Relaxed surfaces of Hf3C4Si (R3m)

Miller indices refer to the conventional cell with roughly a = 3.2 Å, c = 31.9 Å. A slab's termination, or an adsorbate's site, needn't be the most stable one. Unless it was free, the lattice is the bulk crystal's, which may come from another functional.

A (10-17) slab (20 C, 15 Hf and 5 Si atoms), relaxed in r2SCAN with the first 10 atoms held:
40
Lattice="3.2652 0 0 -1.6326 12.512 0 0 0 25.537" pbc="T T F"
C 1.633 4.781 10.829
Si 0 7.765 12.305
Hf 0 10.809 12.635
C 1.633 8.955 12.676
Hf 1.633 1.565 12.825
C 1.633 12.308 12.814
C 0 3.078 12.995
Hf 1.633 4.866 12.995
C 0 6.272 13.232
Si 1.633 9.256 14.708
C 1.633 9.3 8.012
C 0 0.038 8.127
Si 0 4.925 8.058
C 1.633 6.026 8.072
Hf 0 7.833 8.056
C 0 3.194 8.209
Hf 0 11.004 8.153
Hf 1.633 1.694 8.291
Si 1.633 6.325 10.013
C 0 7.502 10.32
Hf 1.633 9.33 10.337
C 0 10.857 10.376
Hf 0 0.018 10.469
C 1.633 1.63 10.503
Hf 0 3.312 10.601
C 0 10.404 15.013
Hf 1.633 12.255 15.032
C 1.633 1.301 15.196
Hf 0 3.02 15.241
C 1.633 4.588 15.413
Hf 0 6.332 15.422
C 1.633 7.787 15.704
Si 0 10.799 17.12
C 1.633 11.928 17.278
Hf 1.633 1.208 17.402
C 0 2.763 17.586
Hf 1.633 4.464 17.616
C 0 6.03 17.805
Hf 1.633 7.775 17.838
C 0 9.21 18.01

A (1 0 -1 10) slab (20 C, 15 Hf and 5 Si atoms), relaxed in r2SCAN with the first 16 atoms held:
40
Lattice="3.2652 0 0 0 14.2078 0 0 0 25.3891" pbc="T T F"
Hf 0 3.347 10.786
C 1.633 4.773 10.782
C 1.633 1.585 11.088
Hf 0 0.065 11.176
Hf 0 11.02 11.542
C 1.633 12.527 11.465
Si 0 7.964 11.732
C 1.633 9.199 11.896
Hf 1.633 5.223 12.902
C 0 6.649 12.897
C 0 3.461 13.204
Hf 1.633 1.941 13.292
C 0 0.195 13.58
Hf 1.633 12.896 13.657
Si 1.633 9.84 13.847
C 0 11.075 14.012
Si 0 4.509 7.975
C 1.633 5.409 7.96
C 0 2.79 8.485
Hf 1.633 1.35 8.794
C 0 13.859 8.931
Hf 1.633 12.334 9.182
C 0 10.627 9.344
Si 1.633 6.208 9.632
Hf 1.633 9.117 9.592
C 0 7.415 9.876
Hf 0 7.115 15.019
C 1.633 8.569 15.062
C 1.633 5.368 15.34
Hf 0 3.806 15.403
Hf 0 0.411 15.783
C 1.633 2.071 15.799
C 1.633 12.952 15.925
Si 0 11.751 15.96
Hf 1.633 8.987 17.16
C 0 10.418 17.155
C 0 7.249 17.437
Hf 1.633 5.752 17.494
C 0 3.989 17.814
Hf 1.633 2.604 17.868
